Relaxed point defects in SiC (P63mc)

Each is one defect in a periodic cell, named by the atoms that it adds and removes. Nearby atoms may have rearranged, and its site needn't be the most stable one. Unless it was free, the lattice is the bulk crystal's, which may come from another functional.

W in place of one Si atom (C48Si47W, atomic moments summing to 1.7 μB), loosely relaxed in r2SCAN:
96
Lattice="0 0 10.0762 9.233 5.3307 0 0 10.6613 0" pbc="T T T"
Si 1.566 2.702 0.008
Si 4.621 2.668 -0.001
Si 3.079 5.331 0.003
Si 6.11 5.337 0.007
Si 1.558 7.954 0.007
Si 7.667 8.034 0.007
Si 3.124 10.667 0.008
Si 6.157 10.662 0.003
Si 7.677 13.285 0.007
C 1.54 2.671 1.893
C 4.616 2.665 1.886
C -0.001 5.332 1.885
C 3.077 5.33 1.889
C 6.149 5.329 1.893
C 1.544 7.992 1.892
C 4.617 7.995 1.886
C 7.692 8.003 1.892
C 3.084 10.66 1.893
C 6.155 10.661 1.889
C 7.689 13.323 1.893
C 0 0.001 1.969
Si 3.077 1.777 2.519
Si 1.537 4.448 2.521
Si 4.61 4.439 2.521
Si 7.686 4.438 2.535
Si 3.081 7.104 2.522
Si 6.154 7.107 2.519
Si 9.231 7.117 2.535
Si 1.546 9.767 2.535
Si 4.62 9.769 2.521
Si 7.693 9.778 2.521
Si 6.15 12.435 2.521
Si 9.232 12.438 2.518
C -0.001 1.782 4.435
C 3.077 1.777 4.413
C 1.537 4.448 4.411
C 4.611 4.438 4.411
C 7.689 4.44 4.435
C -0.001 7.108 4.412
C 3.083 7.105 4.412
C 6.154 7.107 4.412
C 1.543 9.771 4.436
C 4.621 9.769 4.411
C 7.694 9.779 4.411
C 6.149 12.436 4.411
Si 1.542 2.674 5.034
Si 4.615 2.664 5.039
Si 0 5.333 5.038
Si 3.078 5.33 5.036
Si 6.146 5.329 5.035
Si 1.545 7.99 5.034
Si 4.618 7.995 5.039
Si 7.691 8.005 5.034
Si 3.087 10.659 5.035
Si 6.155 10.662 5.036
Si 7.688 13.32 5.035
Si 0 0 5.06
C 1.543 2.68 6.914
C 4.616 2.665 6.927
C 0.001 5.329 6.926
C 3.078 5.332 6.92
C 6.14 5.327 6.915
C 1.551 7.985 6.914
C 4.616 7.997 6.927
C 7.69 8.012 6.914
C 3.093 10.658 6.915
C 6.157 10.662 6.92
C 7.683 13.315 6.915
C -0.001 -0.001 6.989
Si 1.583 0.914 7.539
Si 7.651 6.245 7.539
Si 0.001 8.833 7.539
Si 0.001 3.553 7.556
Si 3.084 3.561 7.556
Si 6.157 3.555 7.555
Si 1.543 6.212 7.557
Si 4.609 6.221 7.557
Si 3.078 8.886 7.556
Si 6.152 8.892 7.557
Si 7.693 11.542 7.557
Si 4.627 11.551 7.556
C 1.692 0.976 9.402
C 1.55 6.19 9.45
C 7.539 6.309 9.401
C 0.001 8.707 9.401
C 6.136 8.908 9.45
C 0.002 3.549 9.453
C 3.1 3.574 9.45
C 6.162 3.558 9.453
C 4.588 6.227 9.451
C 3.075 8.888 9.453
C 7.687 11.522 9.451
C 4.646 11.559 9.45
W -0.001 0 9.966
Si 0 5.326 10.074
Si 4.613 7.999 10.074

W in place of one Si atom (C48Si47W, charge -2, atomic moments summing to 2.5 μB), loosely relaxed in r2SCAN:
96
Lattice="0 0 10.0762 9.233 5.3307 0 0 10.6613 0" pbc="T T T"
Si 1.532 2.661 0.01
Si 4.621 2.676 0.003
Si 0.002 5.324 0.004
Si 3.089 5.33 0.003
Si 6.16 5.333 0.005
Si 1.538 7.994 0.001
Si 4.621 8.001 0.007
Si 3.073 10.666 0.004
Si 6.153 10.662 0.001
Si 7.701 13.328 0.007
C 1.694 2.756 1.843
C 7.535 8.084 1.821
C 9.23 15.81 1.823
C 0.002 5.328 1.892
C 6.146 5.324 1.885
C 3.092 5.354 1.887
C 1.547 7.963 1.885
C 4.595 7.999 1.891
C 3.078 10.664 1.892
C 6.131 10.685 1.885
C 4.644 13.327 1.886
C 7.687 13.306 1.89
Si 3.103 1.793 2.519
Si 4.613 4.44 2.506
Si 7.691 4.441 2.519
Si 1.564 4.456 2.52
Si 3.081 7.109 2.512
Si 6.153 7.105 2.518
W 9.209 7.094 2.483
Si 1.541 9.734 2.506
Si 4.61 9.77 2.514
Si 7.662 9.794 2.507
Si 6.158 12.44 2.512
Si 9.227 12.434 2.513
C 3.078 1.777 4.417
C 1.539 4.442 4.418
C 4.613 4.44 4.407
C 3.075 7.106 4.41
C 6.143 7.109 4.417
C 1.533 9.767 4.409
C 4.612 9.772 4.411
C 7.686 9.769 4.409
C 6.153 12.437 4.409
C 9.231 12.434 4.41
C 7.689 15.091 4.416
C 9.232 7.106 4.595
Si 4.615 2.664 5.035
Si 3.076 5.329 5.035
Si 6.16 5.332 5.029
Si 1.537 7.993 5.031
Si 4.612 7.996 5.035
Si 3.07 10.662 5.031
Si 6.152 10.661 5.031
Si 9.23 10.654 5.031
Si 7.693 13.322 5.035
Si 1.535 2.662 5.064
Si 9.224 5.332 5.058
Si 7.692 7.985 5.058
C 4.622 2.669 6.922
C -0.001 5.33 6.919
C 3.084 5.333 6.922
C 6.152 5.328 6.917
C 1.542 7.988 6.919
C 4.61 8 6.923
C 7.676 8.008 6.949
C 0.002 10.639 6.949
C 3.077 10.66 6.918
C 6.15 10.667 6.919
C 7.694 13.318 6.923
C 1.558 2.676 6.952
Si 0.002 3.555 7.562
Si 3.091 3.561 7.568
Si 1.542 6.213 7.555
Si 4.621 6.224 7.558
Si 7.693 6.217 7.556
Si 0.004 8.869 7.564
Si 3.074 8.887 7.559
Si 6.144 8.895 7.564
Si 1.542 11.549 7.562
Si 7.695 11.545 7.559
Si 4.613 11.554 7.555
Si 6.162 14.215 7.558
C 0.006 3.566 9.443
C 3.096 3.564 9.439
C 4.624 6.228 9.45
C 7.687 6.215 9.437
C 0.006 8.866 9.435
C 6.142 8.899 9.435
C 1.553 11.549 9.443
C 4.617 11.558 9.45
C 6.166 14.217 9.449
C 1.547 6.215 9.45
C 3.078 8.887 9.453
C 7.697 11.549 9.453
Si 0.001 0.008 10.073
Si 7.701 7.993 10.073

W in place of one Si atom (C48Si47W, charge -4, atomic moments summing to 2.6 μB), loosely relaxed in r2SCAN:
96
Lattice="0 0 10.0762 9.233 5.3307 0 0 10.6613 0" pbc="T T T"
Si 4.621 2.673 0.007
Si 0.005 5.325 0.004
Si 3.087 5.33 0.008
Si 6.164 5.335 0.005
Si 1.537 7.997 0.009
Si 4.616 8.005 0.009
Si 3.075 10.669 0.005
Si 6.155 10.659 0.009
Si 7.702 13.322 0.009
C 1.715 2.765 1.794
C 7.529 8.078 1.807
C 9.223 15.81 1.811
C 0.002 5.345 1.883
C 6.143 5.323 1.887
C 3.085 5.353 1.892
C 1.551 7.982 1.893
C 4.591 7.997 1.891
C 3.092 10.655 1.885
C 6.15 10.677 1.893
C 4.642 13.32 1.892
C 7.685 13.304 1.891
W 0.016 1.792 2.534
Si 3.066 1.779 2.512
Si 1.532 4.428 2.513
Si 4.605 4.435 2.509
Si 0.001 7.111 2.51
Si 3.075 7.109 2.514
Si 6.156 7.109 2.515
Si 1.528 9.786 2.516
Si 4.62 9.77 2.51
Si 7.702 9.754 2.517
Si 6.157 12.434 2.514
Si 7.697 15.104 2.516
C 3.082 1.779 4.414
C 1.543 4.444 4.415
C 4.615 4.44 4.409
C 3.078 7.111 4.41
C 6.145 7.11 4.417
C 1.534 9.765 4.418
C 4.613 9.772 4.409
C 7.685 9.772 4.419
C 6.159 12.436 4.41
C 9.231 12.435 4.41
C 7.692 15.092 4.417
C 9.216 7.097 4.636
Si 1.523 2.655 5.048
Si 0 5.319 5.032
Si 3.077 5.333 5.035
Si 6.164 5.335 5.036
Si 1.538 7.993 5.035
Si 4.614 7.996 5.036
Si 3.069 10.667 5.032
Si 6.153 10.661 5.035
Si 4.62 13.323 5.035
Si 7.693 13.323 5.036
Si 9.225 5.337 5.067
Si 7.696 7.985 5.067
C 1.559 2.677 6.948
C 4.619 2.666 6.921
C 3.079 5.333 6.921
C 6.149 5.327 6.923
C 1.533 7.983 6.922
C 4.603 7.997 6.926
C 3.073 10.658 6.92
C 6.14 10.663 6.922
C 9.228 10.659 6.92
C 7.689 13.314 6.926
C 7.664 8.01 6.957
C 9.23 15.959 6.957
Si 7.693 6.218 7.548
Si 3.094 3.563 7.558
Si 6.158 3.555 7.554
Si 1.539 6.211 7.55
Si 4.619 6.22 7.554
Si 0.001 8.865 7.567
Si 3.066 8.886 7.553
Si 6.139 8.895 7.566
Si 9.23 8.884 7.551
Si 1.537 11.547 7.552
Si 7.69 11.539 7.553
Si 4.609 11.554 7.55
C 0.008 3.567 9.433
C 3.112 3.573 9.426
C 1.55 6.218 9.448
C 7.692 6.217 9.434
C 0.003 8.861 9.438
C 3.075 8.889 9.447
C 6.136 8.899 9.437
C 7.696 11.545 9.448
C 1.555 11.55 9.434
C 4.621 11.559 9.448
C 6.17 14.217 9.45
C 4.625 6.23 9.45
Si 0.005 0.005 10.074
Si 1.55 2.671 10.066
Si 7.7 7.997 10.071

W in place of one Si atom (C48Si47W, charge -3, atomic moments summing to 2.9 μB), loosely relaxed in r2SCAN:
96
Lattice="0 0 10.0762 9.233 5.3307 0 0 10.6613 0" pbc="T T T"
Si 0.002 0.004 0.002
Si 1.541 2.666 0.001
Si 4.617 2.672 0.012
Si 0.001 5.325 0.008
Si 3.084 5.328 0.012
Si 6.161 5.334 0.008
Si 1.534 7.995 0.011
Si 4.616 8.002 0.013
Si 3.072 10.666 0.009
Si 6.151 10.658 0.011
Si 7.7 13.324 0.013
C 1.707 2.761 1.81
C 7.522 8.091 1.809
C 9.231 15.798 1.813
C 0 5.344 1.885
C 6.142 5.322 1.886
C 3.085 5.351 1.895
C 1.551 7.977 1.893
C 4.591 7.995 1.894
C 3.09 10.654 1.887
C 6.145 10.68 1.893
C 4.64 13.322 1.894
C 7.682 13.305 1.894
Si 3.07 1.779 2.509
Si 1.534 4.432 2.51
Si 4.606 4.436 2.505
Si 7.697 4.445 2.511
Si -0.001 7.111 2.507
Si 3.075 7.108 2.512
Si 6.157 7.108 2.51
W 9.225 7.11 2.511
Si 1.533 9.776 2.511
Si 4.619 9.77 2.507
Si 7.695 9.764 2.511
Si 6.155 12.435 2.512
C 3.084 1.78 4.413
C 1.545 4.445 4.414
C 4.617 4.442 4.408
C -0.001 7.105 4.409
C 3.078 7.108 4.411
C 6.148 7.111 4.414
C 1.537 9.764 4.415
C 4.614 9.773 4.409
C 7.686 9.774 4.415
C 6.157 12.437 4.411
C 7.695 15.094 4.415
C 9.23 7.105 4.619
Si -0.001 5.32 5.027
Si 3.079 5.331 5.031
Si 6.164 5.335 5.027
Si 1.539 7.994 5.03
Si 4.615 7.996 5.032
Si 3.069 10.665 5.027
Si 6.154 10.661 5.031
Si 4.618 13.326 5.031
Si 7.694 13.324 5.032
Si 0 0.006 5.058
Si 1.533 2.661 5.054
Si 7.7 7.991 5.057
C 1.561 2.678 6.949
C -0.001 5.332 6.918
C 3.082 5.335 6.92
C 6.152 5.328 6.918
C 1.538 7.986 6.92
C 4.607 7.999 6.922
C 3.078 10.66 6.918
C 6.146 10.665 6.92
C 4.622 13.328 6.92
C 7.693 13.317 6.923
C 7.67 8.009 6.951
C 0 10.634 6.951
Si 1.54 0.888 7.559
Si 0 3.554 7.558
Si 3.095 3.563 7.566
Si 1.542 6.214 7.559
Si 4.62 6.222 7.56
Si 7.694 6.218 7.556
Si 0.002 8.867 7.568
Si 3.07 8.885 7.559
Si 6.141 8.894 7.567
Si 7.691 11.542 7.559
Si 4.613 11.554 7.559
Si 6.16 14.215 7.56
C 0.003 3.566 9.437
C 3.104 3.569 9.432
C 7.688 6.215 9.434
C 0.001 8.862 9.436
C 6.135 8.897 9.435
C 1.551 11.547 9.437
C 1.546 6.215 9.452
C 4.622 6.227 9.452
C 3.073 8.885 9.451
C 7.692 11.546 9.451
C 4.616 11.558 9.452
C 6.165 14.215 9.452
Si 7.697 7.995 10.074

W in place of one Si atom (C48Si47W, charge -1, atomic moments summing to 2.1 μB), loosely relaxed in r2SCAN:
96
Lattice="0 0 10.0762 9.233 5.3307 0 0 10.6613 0" pbc="T T T"
Si 1.561 2.697 0.008
Si 3.08 5.333 0.003
Si 6.144 5.324 0.005
Si 1.554 7.955 0.002
Si 7.668 8.028 0.001
Si 3.117 10.666 0.007
Si 6.158 10.663 0.003
Si 7.682 13.321 0.006
C 1.545 2.678 1.895
C 4.616 2.666 1.884
C 0.002 5.333 1.886
C 3.079 5.332 1.89
C 6.148 5.333 1.893
C 1.546 7.995 1.892
C 4.62 7.997 1.887
C 7.697 8.002 1.892
C 3.091 10.661 1.895
C 6.158 10.662 1.89
C 7.692 13.318 1.894
C 0.021 10.672 1.995
Si 0.008 1.782 2.535
Si 3.076 1.777 2.517
Si 1.54 4.448 2.517
Si 4.614 4.443 2.517
Si 7.7 4.445 2.494
Si 3.084 7.105 2.517
Si 6.155 7.105 2.516
Si 1.547 9.777 2.537
Si 4.622 9.771 2.517
Si 7.694 9.78 2.517
Si 6.154 12.436 2.517
Si 9.23 12.44 2.516
C 3.072 1.774 4.413
C 1.536 4.449 4.411
C 4.608 4.436 4.409
C 7.685 4.438 4.421
C 3.083 7.103 4.41
C 6.155 7.107 4.412
C 9.23 7.115 4.439
C 1.544 9.767 4.44
C 4.62 9.767 4.411
C 7.693 9.78 4.41
C 6.145 12.434 4.409
C 9.232 12.439 4.413
Si 1.538 2.675 5.037
Si 4.611 2.663 5.037
Si 3.078 5.329 5.036
Si 6.149 5.324 5.029
Si 1.546 7.989 5.036
Si 4.619 7.993 5.04
Si 7.692 8.005 5.036
Si 3.085 10.656 5.037
Si 6.154 10.662 5.036
Si 9.231 10.665 5.04
Si 7.685 13.325 5.029
Si 9.228 5.328 5.057
C 1.54 2.681 6.916
C 4.614 2.664 6.923
C 3.078 5.33 6.921
C 6.139 5.325 6.909
C 1.551 7.983 6.914
C 4.617 7.994 6.928
C 7.688 8.013 6.913
C 3.092 10.655 6.916
C 6.155 10.662 6.921
C 9.231 10.663 6.927
C 7.681 13.315 6.909
C 0 0 6.984
Si 7.649 6.244 7.543
Si 9.231 14.164 7.543
Si 1.582 0.914 7.552
Si 3.081 3.559 7.562
Si 6.154 3.553 7.553
Si 1.543 6.212 7.562
Si 4.611 6.218 7.567
Si 3.077 8.883 7.56
Si 6.151 8.892 7.562
Si 9.231 8.885 7.559
Si 7.691 11.546 7.568
Si 4.622 11.55 7.562
C 1.711 0.989 9.403
C 6.148 3.549 9.442
C 7.521 6.317 9.389
C 9.231 14.016 9.391
C 3.093 3.579 9.453
C 1.549 6.188 9.453
C 4.593 6.22 9.459
C 3.077 8.884 9.455
C 6.133 8.91 9.453
C 9.232 8.884 9.454
C 7.682 11.53 9.459
C 4.645 11.551 9.453
W 9.223 5.324 9.981
Si 4.615 2.665 10.069
Si 4.613 7.992 10.074
Si 9.227 10.661 10.073

W in place of one Si atom (C92Si91W, charge +2), relaxed in r2SCAN:
184
Lattice="1.5388 7.996 10.0762 10.7718 7.996 0 -9.233 10.6613 0" pbc="T T T"
Si -1.551 2.731 0.014
Si 1.552 2.73 0.015
Si -3.08 5.343 0.001
Si 0 5.349 0.001
Si 3.08 5.344 0.001
Si 6.142 5.323 0.001
Si -4.602 7.988 0.001
Si -1.536 7.997 0
Si 4.602 7.995 0.001
Si 7.632 7.975 0.014
Si -6.092 10.639 0.016
Si -3.064 10.655 0.002
Si 0.003 10.659 0
Si 3.076 10.659 -0.001
Si 6.148 10.665 0.001
Si -4.61 13.329 0.002
Si -1.546 13.315 0.001
Si 1.539 13.316 0.001
Si 4.625 13.315 0
Si -0.049 15.948 0.015
Si 3.127 15.948 0.015
C 1.544 2.672 1.89
C -0.001 5.333 1.889
C 3.08 5.334 1.888
C -4.615 7.995 1.888
C -1.539 7.996 1.888
C 1.538 7.996 1.888
C 4.613 7.996 1.888
C 7.688 7.996 1.889
C -6.147 10.662 1.89
C -3.073 10.661 1.888
C 0.001 10.66 1.888
C 3.076 10.66 1.887
C 6.153 10.661 1.886
C 9.228 10.667 1.89
C -4.614 13.326 1.887
C -1.539 13.323 1.887
C 1.539 13.325 1.886
C 4.617 13.323 1.886
C 7.691 13.328 1.887
C -3.078 15.99 1.887
C -0.003 15.984 1.889
C 3.081 15.984 1.889
C 1.539 18.656 1.911
Si -1.543 4.457 2.523
Si 1.542 4.458 2.523
Si -3.076 7.108 2.519
Si 0 7.112 2.517
Si 3.075 7.11 2.519
Si 6.141 7.102 2.523
Si -4.6 9.767 2.526
Si -1.536 9.771 2.518
Si 1.538 9.772 2.517
Si 4.613 9.774 2.518
Si 7.684 9.778 2.523
Si 10.772 9.825 2.536
Si -6.146 12.443 2.524
Si -3.075 12.436 2.521
Si 0 12.434 2.518
Si 3.078 12.435 2.518
Si 6.154 12.437 2.521
Si -4.617 15.103 2.519
Si -1.549 15.092 2.525
Si 1.54 15.092 2.523
Si 4.629 15.092 2.524
Si -0.045 17.742 2.536
Si 3.124 17.742 2.536
C 1.539 4.443 4.413
C -0.001 7.107 4.416
C 3.077 7.108 4.417
C -4.615 9.773 4.415
C -1.539 9.772 4.413
C 1.538 9.773 4.416
C 4.616 9.773 4.412
C 7.694 9.772 4.412
C -6.155 12.439 4.412
C -3.077 12.437 4.413
C 0.001 12.44 4.412
C 3.077 12.44 4.411
C 6.154 12.437 4.413
C 9.23 12.438 4.413
C -4.614 15.102 4.411
C -1.538 15.102 4.414
C 1.539 15.104 4.412
C 4.617 15.103 4.413
C 7.691 15.102 4.412
C -3.076 17.767 4.413
C 0 17.768 4.413
C 3.079 17.769 4.413
C 1.539 20.435 4.413
Si -0.004 5.328 5.028
Si -1.545 7.995 5.026
Si 1.537 7.996 5.023
Si 4.62 7.996 5.027
Si -3.077 10.662 5.036
Si -0.003 10.666 5.025
Si 3.078 10.666 5.025
Si 6.153 10.662 5.036
Si 9.227 10.663 5.039
Si -4.613 13.326 5.036
Si -1.539 13.325 5.036
Si 1.539 13.326 5.035
Si 4.616 13.326 5.036
Si 7.689 13.327 5.036
Si -6.15 15.989 5.027
Si -3.076 15.989 5.037
Si 0 15.985 5.04
Si 3.079 15.986 5.04
Si 6.154 15.992 5.038
Si -1.543 18.66 5.039
Si 1.54 18.657 5.04
Si 4.623 18.66 5.041
Si 3.083 21.325 5.04
C 1.539 7.997 6.944
C -3.078 10.661 6.925
C -0.001 10.672 6.921
C 3.079 10.671 6.921
C 6.156 10.66 6.925
C -4.615 13.324 6.923
C -1.538 13.329 6.923
C 1.54 13.33 6.924
C 4.617 13.328 6.924
C 7.692 13.326 6.924
C 10.765 13.322 6.922
C -6.148 15.987 6.921
C -3.076 15.99 6.924
C 0.001 15.992 6.924
C 3.076 15.993 6.924
C 6.153 15.992 6.924
C 9.225 15.989 6.921
C -4.607 18.654 6.921
C -1.536 18.654 6.924
C 1.54 18.656 6.922
C 4.616 18.656 6.925
C -0.001 21.32 6.924
C 3.078 21.322 6.925
Si -0.025 8.9 7.5
Si 3.103 8.899 7.5
Si -7.694 16.853 7.5
Si 7.694 11.549 7.554
Si -1.546 11.557 7.552
Si 1.539 11.56 7.551
Si 4.623 11.557 7.552
Si -3.077 14.214 7.554
Si -0.001 14.216 7.556
Si 3.079 14.217 7.556
Si 6.154 14.217 7.554
Si 9.225 14.212 7.55
Si -4.608 16.876 7.551
Si -1.537 16.878 7.556
Si 1.539 16.88 7.557
Si 4.614 16.88 7.556
Si 7.684 16.883 7.551
Si -3.067 19.547 7.553
Si 0.002 19.543 7.555
Si 3.078 19.543 7.555
Si 6.155 19.544 7.554
Si 1.536 22.202 7.551
Si 4.621 22.202 7.551
C 3.156 8.929 9.426
C -1.549 11.561 9.448
C 1.54 11.558 9.449
C 4.627 11.561 9.449
C -3.079 14.214 9.449
C 6.155 14.218 9.449
C 9.228 14.212 9.448
C -4.61 16.877 9.448
C 4.612 16.881 9.449
C 7.679 16.883 9.448
C 10.694 16.926 9.426
C -3.061 19.548 9.45
C 0.004 19.542 9.448
C 3.078 19.544 9.448
C 6.153 19.542 9.448
C -1.538 22.209 9.449
C 1.535 22.196 9.447
C 4.621 22.196 9.447
C 3.078 24.787 9.426
C -0.001 14.217 9.451
C 3.079 14.218 9.451
C -1.536 16.879 9.45
C 1.538 16.881 9.45
W 1.539 7.997 10.022
Si 3.075 15.995 10.075

W in place of one Si atom (C92Si91W, charge +1, atomic moments summing to 0.9 μB), relaxed in r2SCAN:
184
Lattice="1.5388 7.996 10.0762 10.7718 7.996 0 -9.233 10.6613 0" pbc="T T T"
Si -1.559 2.734 0.012
Si 1.558 2.708 0.006
Si -3.079 5.35 0.004
Si 0.003 5.344 0.002
Si 3.08 5.344 0.002
Si 6.149 5.328 0.002
Si -4.605 7.996 0.003
Si -1.535 8 0.001
Si 1.538 8 0.001
Si 4.605 7.998 0.003
Si 7.648 7.99 0.009
Si -6.11 10.657 0.008
Si -3.065 10.658 0.002
Si 0.004 10.66 0
Si 3.079 10.661 0
Si 6.153 10.667 0.002
Si -4.611 13.329 0.002
Si -1.544 13.315 0.003
Si 1.543 13.316 0.002
Si 4.631 13.314 0.003
Si 3.126 15.94 0.013
Si -0.029 15.951 0.01
C 1.541 2.664 1.887
C 0.002 5.335 1.89
C 3.077 5.332 1.89
C -4.613 7.997 1.89
C -1.536 7.999 1.89
C 1.539 7.999 1.89
C 4.613 7.997 1.89
C 7.686 7.995 1.89
C -6.154 10.662 1.888
C -3.076 10.661 1.889
C 0.002 10.662 1.889
C 3.08 10.663 1.888
C 6.159 10.663 1.889
C 9.232 10.67 1.893
C -4.617 13.326 1.888
C -1.541 13.322 1.889
C 1.541 13.325 1.887
C 4.623 13.324 1.89
C 7.696 13.332 1.891
C -3.08 15.99 1.888
C -0.005 15.982 1.891
C 3.085 15.984 1.893
C 1.515 18.641 1.943
Si 1.54 4.448 2.522
Si -1.538 4.454 2.526
Si -3.073 7.111 2.523
Si 0.002 7.113 2.521
Si 3.075 7.11 2.52
Si 6.145 7.104 2.522
Si -4.609 9.771 2.524
Si -1.536 9.775 2.52
Si 1.541 9.775 2.519
Si 4.618 9.775 2.518
Si 7.691 9.775 2.524
Si 10.772 9.795 2.531
Si -6.151 12.439 2.523
Si -3.078 12.435 2.521
Si 0.001 12.438 2.519
Si 3.081 12.439 2.518
Si 6.16 12.439 2.523
Si -4.619 15.102 2.521
Si -1.547 15.094 2.524
Si 1.54 15.096 2.524
Si 4.628 15.097 2.527
Si -0.035 17.747 2.546
Si 3.099 17.755 2.532
C 1.539 4.441 4.414
C 0.002 7.11 4.419
C 3.076 7.108 4.418
C -4.616 9.773 4.415
C -1.539 9.775 4.414
C 1.54 9.773 4.417
C 4.619 9.775 4.411
C 7.694 9.771 4.415
C -6.156 12.438 4.414
C -3.078 12.437 4.414
C 0 12.44 4.412
C 3.08 12.442 4.41
C 6.158 12.439 4.416
C 9.233 12.441 4.416
C -4.617 15.102 4.414
C -1.542 15.101 4.415
C 1.538 15.103 4.415
C 4.62 15.103 4.416
C 7.695 15.106 4.416
C -3.079 17.768 4.411
C -0.01 17.761 4.428
C 3.079 17.765 4.417
C 1.537 20.435 4.417
Si -0.001 5.331 5.033
Si -1.541 7.998 5.032
Si 1.539 7.998 5.039
Si 4.62 7.997 5.027
Si -3.077 10.662 5.039
Si -0.001 10.666 5.031
Si 3.08 10.669 5.027
Si 6.156 10.663 5.038
Si 9.229 10.664 5.04
Si -4.615 13.325 5.039
Si -1.54 13.326 5.038
Si 1.539 13.326 5.036
Si 4.618 13.328 5.038
Si 7.694 13.33 5.04
Si -6.153 15.99 5.032
Si -3.078 15.991 5.037
Si -0.003 15.984 5.045
Si 3.078 15.986 5.041
Si 6.156 15.993 5.04
Si -1.544 18.657 5.043
Si 1.536 18.653 5.038
Si 4.619 18.658 5.041
Si 3.08 21.322 5.041
C -3.077 10.663 6.928
C -0.002 10.673 6.922
C 3.083 10.677 6.912
C 6.159 10.664 6.927
C -4.612 13.325 6.926
C -1.538 13.331 6.926
C 1.54 13.329 6.925
C 4.62 13.332 6.926
C 7.697 13.33 6.929
C 10.769 13.321 6.923
C -6.147 15.985 6.923
C -3.076 15.994 6.925
C 0.001 15.991 6.929
C 3.078 15.992 6.927
C 6.154 15.993 6.927
C 9.226 15.992 6.923
C -4.601 18.655 6.912
C -1.536 18.657 6.928
C 1.539 18.656 6.924
C 4.617 18.657 6.927
C 0 21.322 6.926
C 3.079 21.321 6.928
C 1.542 7.998 6.961
Si -0.028 8.905 7.523
Si 3.117 8.908 7.508
Si -7.691 16.847 7.525
Si -1.545 11.561 7.557
Si 1.542 11.556 7.55
Si 4.624 11.56 7.553
Si 7.697 11.552 7.559
Si -3.076 14.218 7.557
Si 0.001 14.217 7.558
Si 3.079 14.217 7.557
Si 6.156 14.219 7.558
Si 9.233 14.215 7.553
Si -4.61 16.881 7.551
Si -1.536 16.88 7.558
Si 1.54 16.879 7.558
Si 4.615 16.881 7.558
Si 7.686 16.884 7.556
Si -3.067 19.549 7.555
Si 0.003 19.544 7.557
Si 3.078 19.542 7.558
Si 6.155 19.545 7.559
Si 1.538 22.202 7.557
Si 4.623 22.2 7.558
C 3.177 8.943 9.39
C 1.543 11.559 9.449
C 4.629 11.567 9.449
C 10.67 16.971 9.425
C 3.102 24.742 9.428
C -1.554 11.579 9.452
C -3.077 14.222 9.452
C 0.002 14.22 9.453
C 3.079 14.221 9.453
C 6.157 14.221 9.453
C 9.238 14.217 9.45
C -4.609 16.882 9.45
C -1.535 16.881 9.452
C 1.541 16.882 9.452
C 4.613 16.882 9.452
C 7.679 16.885 9.453
C -3.058 19.547 9.45
C 0.004 19.542 9.451
C 3.08 19.542 9.451
C 6.16 19.542 9.453
C -1.536 22.212 9.453
C 1.534 22.191 9.452
C 4.633 22.182 9.453
W 1.525 7.988 10.004
